Relaxed structures from a DFT study of these cases:
- an O vacancy with added S near the interface of amorphous Al2O3 on amorphous In3GaZn2O8
- an O vacancy near the interface of amorphous Al2O3 on amorphous In3GaZn2O8

They can include metastable forms and reference structures, such as a clean host or a free molecule. Learned potentials proposed many of the starting structures, and made any amorphous part.

A periodic cell (Al52Ga10In30O157SZn20, charge +2), relaxed in HSE06:
270
Lattice="11 0 0 0 11 0 0 0 26.1985" pbc="T T T"
O 7.537 9.469 0.239
O 0.294 10.067 0.201
In 8.202 3.536 0.368
O 5.419 7.119 0.379
Zn 6.901 0.241 0.749
Zn 3.623 0.272 0.715
In 2.569 3.649 0.677
O 9.081 5.226 1.004
Ga 5.678 5.271 0.985
O 6.014 3.229 1.106
In 3.424 7.431 1.121
O 1.298 7.771 1.148
In 9.39 9.186 1.062
In 10.886 6.222 1.263
O 3.812 5.187 1.39
Zn 0.044 2.262 1.587
O 9.187 2.281 1.65
O 3.278 9.618 1.709
O 3.367 1.937 1.815
Zn 1.341 9.761 1.972
O 9.403 7.529 2.338
O 5.864 0.113 2.388
O 1.315 3.427 2.512
O 0.856 0.68 2.598
O 8.846 10.541 2.571
In 5.334 2.107 2.725
O 6.447 5.714 2.686
Zn 8.384 5.719 2.752
O 3.927 7.218 3.156
Ga 2.266 1.717 3.39
Zn 4.06 5.122 3.397
Zn 8.862 2.683 3.485
O 0.507 6.399 3.495
Ga 10.306 0.037 3.564
O 0.197 9.367 3.627
In 4.206 9.497 3.565
O 7.137 1.975 3.902
O 9.401 4.474 3.994
Ga 10.171 7.678 4.041
O 4.667 3.461 4.148
In 7.219 10.707 4.096
O 3.485 0.416 4.202
Zn 2.253 7.054 4.199
O 6.062 8.958 4.22
In 0.597 4.365 4.309
In 6.29 6.901 4.519
O 10.024 1.493 4.604
O 2.592 5.247 4.831
O 8.451 7.095 4.887
O 1.759 2.532 5.002
O 2.857 8.663 5.152
Zn 1.098 9.428 5.381
O 8.809 10.183 5.51
In 6.272 2.866 5.579
O 6.774 4.971 5.648
O 10.747 8.023 5.84
Zn 4.27 0.536 5.947
O 6.327 0.551 5.949
In 8.872 4.972 6.021
In 3.073 3.86 6.213
O 0.006 4.801 6.303
O 5.125 6.923 6.261
In 9.088 1.061 6.44
Zn 1.165 1.498 6.552
O 4.486 2.384 6.625
In 8.767 8.372 6.668
O 8.086 2.956 6.754
O 1.187 10.565 6.877
In 3.788 8.242 7.012
Zn 0.263 6.535 7.057
Zn 5.789 5.423 7.292
O 4.29 10.284 7.503
O 10.594 1.778 7.585
O 9.21 6.437 7.606
O 2.061 2.853 7.782
O 7.115 8.827 7.817
O 1.648 7.728 7.854
In 6.348 10.832 7.952
O 4.124 4.682 8.092
Ga 0.841 9.437 8.246
O 8.262 0.575 8.356
In 3.951 2.472 8.69
In 7.751 2.776 8.859
O 6.768 4.812 8.948
O 10.089 9.22 8.882
O 5.915 1.724 9.035
In 0.313 3.063 8.979
O 4.244 7.998 9.081
Zn 8.591 5.611 9.28
In 6.461 8.066 9.575
O 9.435 3.849 9.65
In 3.832 10.031 9.703
O 3.157 0.949 9.835
Zn 2.188 7.44 9.768
O 1.715 9.605 9.866
In 9.25 10.998 10.049
In 4.755 5.176 10.053
O 5.957 10.031 10.172
O 10.79 1.335 10.411
O 8.416 7.239 10.424
Ga 10.064 8.093 10.419
O 1.498 3.781 10.527
O 0.422 6.926 10.645
Zn 1.484 0.443 10.675
O 4.382 3.22 10.688
O 7.995 1.694 10.895
O 3.113 6.282 11.026
O 5.916 6.647 10.972
Zn 5.956 1.914 11.054
Ga 2.791 2.947 11.621
O 9.785 9.55 11.596
In 9.635 2.595 11.733
In 1.196 5.404 11.895
O 3.67 9.448 11.955
Zn 7.597 6.9 12.248
In 4.433 7.458 12.215
Zn 5.589 10.227 12.173
O 2.07 1.398 12.294
O 10.461 4.179 12.611
O 5.54 1.043 12.705
O 6.184 8.514 12.847
O 2.741 4.236 12.912
S 5.785 4.416 12.982
O 7.401 4.978 13.07
O 10.154 1.347 13.426
Ga 9.934 9.058 13.402
O 8.626 7.761 13.666
In 2.519 9.378 13.679
Ga 0.988 1.425 13.751
O 0.631 8.405 13.798
O 0.808 5.723 14.046
O 3.466 7.351 14.019
Zn 3.76 5.221 14.127
Al 10.977 4.223 14.294
Ga 6.147 1.439 14.363
O 7.69 2.486 14.552
Al 7.92 4.246 14.646
O 1.502 10.924 14.607
In 7.067 8.784 14.701
O 0.999 2.902 14.812
O 9.441 9.998 14.944
Al 0.718 7.117 15.037
O 6.504 10.72 15.062
O 9.553 4.362 15.335
In 9.277 1.163 15.35
O 7.346 5.612 15.655
O 3.152 9.336 15.707
Al 3.672 7.628 15.945
O 4.089 5.783 15.984
O 10.249 7.356 15.989
O 5.676 7.701 16.004
O 5.352 1.691 16.05
O 1.966 6.889 16.223
Al 1.954 10.519 16.329
O 2.998 3.573 16.427
Al 8.761 6.494 16.43
Al 9.834 9.072 16.422
Al 5.765 5.867 16.521
Al 1.331 2.69 16.626
O 8.152 8.281 16.743
Al 6.288 0.313 16.85
O 10.503 2.121 16.805
Al 2.402 5.222 16.797
O 8.127 0.375 16.943
O 2.128 1.149 16.907
Al 4.522 2.929 17.035
O 0.387 9.758 16.973
O 0.696 4.417 17.058
Al 9.897 3.795 17.263
O 5.74 4.214 17.313
O 5.564 9.84 17.521
O 8.184 3.054 17.619
Al 6.51 8.267 17.59
O 8.986 5.355 17.747
O 3.905 7.747 17.936
O 6.644 6.423 18.041
Al 7.326 4.512 18.12
O 2.64 10.253 18.206
Al 8.105 1.469 18.324
Al 4.124 9.407 18.43
O 4.116 2.119 18.518
O 2.578 5.371 18.548
O 6.429 1.061 18.656
Al 0.905 9.647 18.714
Al 2.552 1.163 18.758
O 1.455 2.638 18.787
O 10.242 3.577 19.149
Al 1.123 4.428 19.14
Al 2.802 6.998 19.123
O 10.189 9.137 19.25
O 1.406 8.05 19.279
O 6.817 8.499 19.321
O 0.817 0.277 19.525
O 9.326 0.993 19.479
Al 10.903 1.935 19.497
O 0.092 5.829 19.514
Al 7.237 6.798 19.778
Al 5.121 1.575 19.891
O 7.535 4.736 19.884
Al 9.474 5.091 19.924
Al 10.685 7.493 19.965
O 8.944 6.856 20.098
O 4.517 9.404 20.167
Al 9.444 10.383 20.237
O 3.393 0.845 20.42
Al 6.295 9.74 20.501
O 3.511 6.763 20.732
O 5.912 2.863 20.954
O 1.81 4.325 20.956
O 6 6.35 20.959
O 7.967 10.074 21.036
O 5.815 0.408 21.151
O 0.41 1.952 21.252
Al 6.198 4.601 21.312
Al 0.889 0.244 21.431
Al 3.659 10.363 21.44
O 1.945 9.83 21.504
O 9.865 4.661 21.631
Al 2.913 5.459 21.73
O 0.11 7.476 21.689
O 10.35 10.46 21.722
Al 4.902 7.479 21.811
Al 1.311 3.113 22.127
O 6.161 8.777 22.079
Al 6.559 1.692 22.227
O 4.344 4.556 22.292
Al 1.653 8.183 22.414
Al 0.086 5.784 22.538
O 3.533 8.454 22.633
O 8.187 2.33 22.68
Al 7.601 9.588 22.687
O 7.193 4.846 22.834
O 1.858 6.336 22.845
O 2.701 2.383 22.994
Al 8.847 4.136 22.99
O 4.026 10.973 23.159
O 0.976 0.425 23.385
O 0.638 4.076 23.404
Al 10.442 10.029 23.408
O 7.057 0.102 23.52
Al 4.115 3.298 23.485
O 8.992 8.91 23.509
O 5.56 2.286 23.641
O 5.076 6.737 23.588
Al 2.634 0.802 23.801
O 9.764 5.883 23.772
O 0.726 8.853 23.888
Al 6.478 5.818 24.138
Al 8.545 1.533 24.241
Al 4.085 8.06 24.25
Al 5.418 10.904 24.272
Al 9.2 7.376 24.422
O 9.821 0.338 24.554
O 9.347 3.352 24.626
O 7.484 7.142 24.804
O 5.338 9.204 24.832
Al 0.069 3.788 25.02
Al 0.539 0.56 25.312
O 3.963 3.343 25.264
O 2.768 7.994 25.36
O 2.356 0.443 25.463
O 6.407 4.65 25.463
O 7.432 1.814 25.609
Al 5.659 2.601 25.551
Al 0.992 8.449 25.63
O 5.182 0.781 25.799
O 0.535 2.261 25.845
O 10.234 7.737 25.809
Al 6.495 8.25 25.793
O 0.891 4.835 26.19

A periodic cell (Al52Ga10In30O157SZn20, charge +1, net moment 1 μB), relaxed in HSE06:
270
Lattice="11 0 0 0 11 0 0 0 26.1985" pbc="T T T"
O 0.319 10.055 0.209
O 7.524 9.46 0.26
In 8.251 3.51 0.387
In 2.57 3.758 0.65
O 5.535 7.169 0.626
Zn 6.906 0.223 0.799
Zn 3.586 0.342 0.765
O 9.231 5.163 1.034
Ga 5.739 5.287 1.05
In 3.465 7.457 1.094
O 1.312 7.705 1.149
In 9.374 9.091 1.082
O 5.98 3.197 1.155
O 3.864 5.219 1.418
In 0.091 6.008 1.411
Zn 0.06 2.423 1.605
O 9.189 2.255 1.713
O 3.269 9.674 1.743
O 3.309 2.041 1.914
Zn 1.331 9.701 1.941
O 1.046 3.982 2.277
O 5.861 0.132 2.447
O 9.455 7.489 2.413
O 0.869 0.791 2.562
O 8.864 10.499 2.584
Zn 8.46 5.727 2.723
In 5.353 2.135 2.792
O 6.518 5.658 2.774
O 3.935 7.268 3.148
Zn 4.136 5.183 3.408
Ga 10.338 0.091 3.493
Ga 2.354 1.525 3.451
Zn 8.892 2.72 3.536
O 0.578 6.506 3.625
O 0.256 9.439 3.632
In 4.283 9.453 3.557
O 7.17 1.979 3.948
O 9.45 4.503 4.032
Ga 10.21 7.738 4.109
In 7.273 10.7 4.137
O 4.724 3.518 4.218
O 6.144 8.939 4.213
O 3.551 0.36 4.281
In 0.655 4.444 4.32
Zn 2.333 7.106 4.28
O 10.044 1.476 4.617
In 6.424 6.91 4.582
O 2.671 5.276 4.835
O 1.785 2.574 4.855
O 8.541 7.135 5.007
O 2.977 8.699 5.216
Zn 1.206 9.466 5.364
In 6.363 2.89 5.629
O 8.829 10.159 5.582
O 6.864 4.996 5.701
O 10.842 8.105 5.896
Zn 4.367 0.507 6.027
O 6.402 0.508 5.997
In 3.194 3.828 6.119
In 8.969 5.019 6.05
O 0.106 4.838 6.32
O 5.22 6.981 6.313
In 9.128 1.034 6.466
Zn 1.205 1.54 6.452
O 4.58 2.377 6.621
O 8.174 2.963 6.775
In 8.87 8.413 6.811
O 1.298 10.629 6.845
Zn 0.398 6.583 7.053
In 3.912 8.303 7.108
Zn 5.868 5.471 7.323
O 10.662 1.814 7.517
O 9.364 6.458 7.639
O 4.342 10.334 7.621
O 2.16 2.816 7.67
O 1.807 7.789 7.853
O 7.205 8.788 7.996
In 6.453 10.794 8.011
O 4.219 4.702 8.109
Ga 0.964 9.492 8.21
O 8.371 0.577 8.414
In 4.018 2.545 8.681
O 10.218 9.239 8.838
O 5.976 1.73 8.94
In 7.821 2.789 8.868
O 6.89 4.812 8.939
In 0.402 2.991 8.958
Zn 8.679 5.637 9.247
O 4.36 8.101 9.234
O 9.557 3.893 9.676
Zn 2.385 7.563 9.775
O 1.84 9.702 9.837
In 6.575 8.2 9.872
In 3.965 10.158 9.877
O 3.234 1.115 10.028
In 4.926 5.162 10.063
In 9.307 0.105 10.18
O 6.068 10.216 10.213
O 1.808 3.654 10.311
Ga 10.198 8.111 10.348
O 10.842 1.435 10.442
O 8.557 7.245 10.412
O 0.594 6.962 10.546
Zn 1.464 0.442 10.692
O 4.605 3.233 10.689
Zn 6.04 1.654 10.932
O 8.048 1.763 10.879
O 3.264 6.293 11.022
O 6.058 6.557 11.087
Ga 2.992 2.684 11.507
In 1.444 5.287 11.524
O 9.928 9.539 11.582
In 9.477 3.019 11.762
Zn 7.89 6.439 12.128
O 3.698 9.477 12.053
O 2.057 1.308 12.346
In 4.525 7.462 12.29
O 10.939 4.308 12.549
O 8.13 4.559 12.558
O 5.37 1.22 12.668
O 6.219 8.555 12.737
O 2.794 4.08 12.782
Zn 5.494 10.34 12.83
O 10.011 1.569 13.364
S 5.274 4.319 13.426
Ga 9.94 8.923 13.358
O 8.677 7.578 13.541
Ga 0.844 1.385 13.687
In 2.411 9.326 13.652
O 0.609 8.179 13.788
O 3.394 7.342 14.024
Ga 5.804 2.186 14.148
Zn 3.297 5.26 14.232
Al 0.149 4.234 14.281
Al 7.945 4.299 14.267
O 7.587 2.592 14.549
O 1.271 10.829 14.547
In 7.119 8.543 14.611
O 1.28 5.481 14.733
O 6.345 10.476 14.675
O 0.959 2.801 14.819
O 9.419 9.949 14.84
O 9.571 4.632 15.008
In 9.07 1.144 15.227
Al 0.769 7.099 15.197
O 7.297 5.621 15.353
O 3.087 9.373 15.659
O 5.182 1.651 15.846
O 5.61 7.655 15.926
Al 8.951 6.011 16.046
O 10.181 7.28 15.96
Al 3.649 7.662 15.999
O 3.958 5.812 16.052
Al 6.081 0.124 16.264
Al 1.819 10.485 16.268
O 2.884 3.543 16.443
Al 5.726 5.825 16.376
Al 9.727 9.002 16.356
O 1.922 7.084 16.488
Al 1.216 2.643 16.62
O 8.041 8.467 16.629
O 10.316 2.075 16.703
Al 2.239 5.222 16.716
O 7.765 0.454 16.77
O 2.02 1.101 16.873
O 0.277 9.712 16.946
Al 4.439 2.897 16.953
O 0.53 4.308 17.14
O 5.711 4.157 17.161
O 5.463 9.879 17.36
Al 9.756 3.564 17.501
Al 6.477 8.275 17.49
O 8.85 5.133 17.557
O 8.004 2.884 17.898
O 6.59 6.394 17.944
O 3.921 7.797 17.932
Al 7.21 4.45 18.119
O 2.577 10.235 18.2
Al 7.882 1.221 18.366
O 4.196 1.99 18.43
Al 4.104 9.454 18.399
O 2.465 5.331 18.477
Al 2.515 1.113 18.711
Al 0.813 9.616 18.687
O 1.38 2.556 18.777
Al 2.679 6.993 18.929
Al 1.053 4.385 19.113
O 6.444 0.594 19.185
O 1.299 8.019 19.218
O 6.753 8.552 19.24
O 10.16 3.482 19.271
O 10.114 9.097 19.259
O 9.309 0.866 19.359
O 10.973 5.762 19.483
O 0.776 0.201 19.571
Al 10.86 1.839 19.568
Al 7.157 6.819 19.69
O 7.438 4.775 19.872
Al 10.62 7.45 19.932
Al 5.05 1.559 19.968
Al 9.373 5.062 19.994
O 8.866 6.835 20.04
O 4.501 9.409 20.171
Al 6.346 10.007 20.32
Al 9.45 10.347 20.271
O 3.329 0.899 20.394
O 3.396 6.806 20.541
O 1.804 4.306 20.899
O 5.887 6.423 20.885
O 5.868 2.868 20.961
O 7.944 10.211 21.078
O 0.427 1.899 21.288
Al 6.083 4.67 21.334
Al 4.778 7.792 21.305
O 5.54 0.407 21.405
Al 0.924 0.189 21.485
Al 3.764 10.521 21.499
Al 2.897 5.515 21.623
O 0.089 7.453 21.647
O 2.058 9.842 21.57
O 9.773 4.664 21.665
O 10.382 10.403 21.743
O 6.122 8.822 21.971
Al 1.341 3.106 22.1
O 4.313 4.597 22.214
Al 6.46 1.728 22.3
Al 1.658 8.16 22.393
Al 0.058 5.772 22.539
O 3.58 8.267 22.595
O 8.122 2.297 22.699
Al 7.517 9.584 22.668
O 7.13 4.86 22.843
O 1.836 6.31 22.785
O 2.726 2.423 23.021
Al 8.765 4.092 22.998
O 0.597 4.056 23.333
O 3.946 10.93 23.304
O 0.979 0.419 23.444
Al 10.404 9.987 23.439
Al 4.102 3.418 23.523
O 8.931 8.899 23.48
O 7.006 0.089 23.586
O 5.546 2.402 23.694
O 9.787 5.892 23.802
Al 2.611 0.867 23.89
O 0.701 8.804 23.869
O 4.955 6.436 24.114
Al 6.502 5.764 24.249
Al 4.093 7.905 24.221
Al 8.475 1.466 24.253
Al 5.378 10.806 24.347
Al 9.199 7.383 24.43
O 9.788 0.31 24.564
O 9.302 3.36 24.609
O 7.503 7.118 24.846
O 5.337 9.102 24.817
Al 0.036 3.835 24.962
O 3.979 3.392 25.307
Al 0.489 0.592 25.354
O 2.771 8.044 25.357
O 2.308 0.612 25.562
Al 5.655 2.588 25.599
O 6.569 4.616 25.595
Al 0.971 8.403 25.628
O 7.423 1.785 25.659
O 5.158 0.761 25.832
O 0.411 2.312 25.849
O 10.212 7.774 25.811
Al 6.496 8.211 25.823
O 0.994 4.919 25.977

A periodic cell (Al52Ga10In30O157SZn20, charge +1, net moment 1 μB), relaxed in HSE06:
270
Lattice="11 0 0 0 11 0 0 0 26.1985" pbc="T T T"
O 0.318 10.06 0.209
O 7.524 9.466 0.258
In 8.248 3.514 0.393
O 5.531 7.177 0.625
In 2.572 3.758 0.654
Zn 6.907 0.228 0.797
Zn 3.589 0.341 0.764
O 9.233 5.166 1.034
Ga 5.739 5.295 1.05
In 3.46 7.459 1.09
O 1.306 7.708 1.144
In 9.372 9.09 1.084
O 5.986 3.199 1.154
O 3.865 5.22 1.418
In 0.093 6.007 1.418
Zn 0.06 2.419 1.608
O 9.189 2.254 1.714
O 3.269 9.674 1.742
O 3.309 2.038 1.916
Zn 1.331 9.702 1.942
O 1.047 3.978 2.278
O 5.862 0.132 2.444
O 9.455 7.489 2.416
O 0.869 0.788 2.565
O 8.864 10.495 2.589
Zn 8.462 5.725 2.727
In 5.356 2.134 2.79
O 6.519 5.662 2.773
O 3.923 7.266 3.145
Zn 4.136 5.183 3.41
Ga 10.34 0.086 3.496
Ga 2.357 1.52 3.456
Zn 8.892 2.711 3.54
O 0.574 6.5 3.624
O 0.257 9.435 3.635
In 4.278 9.443 3.559
O 7.17 1.97 3.953
O 9.449 4.496 4.032
Ga 10.207 7.734 4.115
In 7.271 10.691 4.141
O 4.727 3.517 4.214
O 6.143 8.931 4.204
O 3.546 0.348 4.285
In 0.655 4.437 4.32
Zn 2.328 7.101 4.285
O 10.041 1.466 4.622
In 6.431 6.906 4.588
O 2.67 5.27 4.835
O 1.784 2.567 4.859
O 8.543 7.13 5.014
O 2.975 8.691 5.223
Zn 1.206 9.461 5.366
In 6.359 2.883 5.63
O 8.824 10.146 5.595
O 6.866 4.988 5.702
O 10.844 8.096 5.901
Zn 4.365 0.49 6.031
O 6.395 0.489 6.001
In 3.187 3.827 6.128
In 8.969 5.008 6.053
O 0.107 4.828 6.318
O 5.218 6.972 6.309
In 9.127 1.021 6.472
Zn 1.201 1.534 6.459
O 4.573 2.367 6.611
O 8.168 2.95 6.776
In 8.875 8.404 6.835
O 1.285 10.62 6.85
Zn 0.398 6.569 7.056
In 3.908 8.288 7.115
Zn 5.869 5.466 7.324
O 10.656 1.821 7.517
O 9.364 6.44 7.643
O 4.336 10.322 7.632
O 2.159 2.807 7.677
O 1.807 7.767 7.857
O 7.198 8.763 8.018
In 6.451 10.767 8.014
O 4.215 4.69 8.101
Ga 0.956 9.466 8.203
O 8.369 0.559 8.42
In 4.025 2.527 8.67
O 10.211 9.199 8.822
O 5.976 1.707 8.931
In 7.815 2.778 8.867
O 6.881 4.801 8.94
In 0.399 2.981 8.97
O 4.352 8.074 9.232
Zn 8.669 5.626 9.252
O 9.547 3.881 9.682
Zn 2.373 7.545 9.791
O 1.831 9.681 9.83
In 6.547 8.175 9.896
In 3.956 10.133 9.895
O 3.218 1.104 10.028
In 4.909 5.153 10.061
In 9.285 0.097 10.195
O 6.064 10.2 10.229
O 1.797 3.639 10.329
Ga 10.19 8.085 10.345
O 10.832 1.418 10.444
O 8.541 7.228 10.42
O 0.586 6.936 10.558
Zn 1.435 0.4 10.687
O 4.61 3.214 10.675
Zn 6.037 1.645 10.923
O 8.04 1.761 10.885
O 3.255 6.271 11.04
O 6.03 6.529 11.116
Ga 2.989 2.611 11.463
In 1.469 5.27 11.57
O 9.908 9.527 11.567
In 9.466 3.029 11.764
O 3.713 9.463 12.028
Zn 7.87 6.432 12.139
O 2.047 1.249 12.343
In 4.488 7.392 12.379
O 10.935 4.311 12.563
O 8.122 4.552 12.574
O 5.37 1.185 12.655
O 2.825 3.984 12.761
O 6.204 8.507 12.75
Zn 5.503 10.3 12.784
Ga 9.943 8.913 13.346
O 10.01 1.584 13.371
S 5.259 4.276 13.453
O 8.679 7.57 13.542
Ga 0.836 1.386 13.68
O 0.623 8.206 13.74
In 2.441 9.39 13.661
Ga 5.836 2.136 14.13
O 3.345 7.48 14.063
Al 0.123 4.243 14.296
Al 7.936 4.294 14.285
Zn 3.251 4.532 14.539
O 7.598 2.578 14.556
In 7.123 8.543 14.606
O 1.258 10.848 14.571
O 1.304 5.454 14.729
O 6.373 10.49 14.659
O 0.984 2.816 14.806
O 9.422 9.943 14.833
O 9.557 4.634 15.031
Al 0.824 7.104 15.12
In 9.074 1.128 15.226
O 7.283 5.625 15.351
O 3.111 9.434 15.702
O 5.192 1.645 15.846
O 10.226 7.28 15.905
Al 3.637 7.676 15.937
O 5.617 7.667 15.921
O 3.942 5.826 16.023
Al 8.94 6.065 16.035
Al 6.095 0.117 16.256
Al 9.76 8.984 16.334
Al 1.823 10.51 16.285
O 2.92 3.578 16.355
Al 5.703 5.843 16.366
O 1.907 7.122 16.474
Al 1.186 2.647 16.619
O 8.076 8.4 16.619
O 10.321 2.103 16.689
Al 2.205 5.298 16.721
O 7.777 0.452 16.775
O 2.036 1.135 16.876
Al 4.469 2.895 16.954
O 0.277 9.736 16.957
O 0.551 4.325 17.127
O 5.709 4.169 17.152
O 5.487 9.88 17.358
Al 9.748 3.596 17.482
O 8.855 5.171 17.548
Al 6.488 8.269 17.484
O 8.005 2.91 17.875
O 6.58 6.396 17.946
O 3.921 7.801 17.92
Al 7.213 4.484 18.105
O 2.579 10.263 18.215
Al 7.881 1.247 18.359
O 4.185 2.027 18.437
Al 4.103 9.46 18.369
O 2.469 5.346 18.471
Al 2.512 1.13 18.722
Al 0.816 9.633 18.695
O 1.382 2.58 18.767
Al 2.69 7.012 18.931
Al 1.056 4.403 19.119
O 6.438 0.623 19.172
O 1.305 8.033 19.221
O 6.765 8.561 19.232
O 10.161 3.504 19.253
O 10.121 9.114 19.27
O 9.307 0.891 19.355
O 10.977 5.78 19.478
O 0.775 0.227 19.569
Al 10.857 1.861 19.565
Al 7.161 6.83 19.692
O 7.444 4.789 19.866
Al 10.623 7.467 19.934
Al 5.05 1.58 19.97
Al 9.375 5.078 19.989
O 8.87 6.849 20.042
O 4.502 9.424 20.154
Al 6.343 10.021 20.304
Al 9.449 10.37 20.267
O 3.328 0.924 20.398
O 3.401 6.815 20.541
O 1.806 4.323 20.899
O 5.891 6.435 20.885
O 5.872 2.882 20.964
O 7.939 10.231 21.066
O 0.426 1.923 21.283
Al 6.087 4.683 21.334
Al 4.78 7.806 21.297
O 5.541 0.42 21.395
Al 0.922 0.21 21.489
Al 3.765 10.534 21.489
Al 2.901 5.53 21.628
O 0.089 7.467 21.649
O 2.055 9.859 21.563
O 9.781 4.673 21.658
O 10.377 10.428 21.743
O 6.12 8.838 21.96
Al 1.342 3.123 22.103
O 4.315 4.609 22.215
Al 6.465 1.735 22.302
Al 1.658 8.178 22.391
Al 0.058 5.785 22.538
O 3.58 8.282 22.59
O 8.127 2.314 22.699
Al 7.514 9.601 22.656
O 7.133 4.874 22.842
O 1.837 6.325 22.786
O 2.727 2.44 23.023
Al 8.773 4.115 23
O 0.597 4.071 23.336
O 3.948 10.944 23.296
O 0.983 0.439 23.437
Al 10.397 9.998 23.434
Al 4.106 3.43 23.525
O 8.925 8.91 23.47
O 7.001 0.102 23.575
O 5.548 2.413 23.693
O 9.771 5.902 23.789
Al 2.615 0.88 23.887
O 0.7 8.822 23.866
O 4.952 6.445 24.112
Al 6.499 5.773 24.249
Al 4.09 7.914 24.217
Al 8.489 1.491 24.254
Al 5.377 10.815 24.342
Al 9.191 7.394 24.423
O 9.791 0.321 24.561
O 9.307 3.368 24.61
O 7.498 7.129 24.844
O 5.334 9.111 24.813
Al 0.041 3.835 24.967
O 3.98 3.396 25.309
Al 0.494 0.595 25.352
O 2.767 8.05 25.353
O 2.312 0.611 25.557
Al 5.657 2.593 25.598
O 6.568 4.625 25.595
Al 0.967 8.41 25.625
O 7.426 1.793 25.655
O 5.16 0.767 25.829
O 10.207 7.783 25.801
Al 6.491 8.22 25.822
O 0.417 2.313 25.851
O 0.995 4.922 25.981
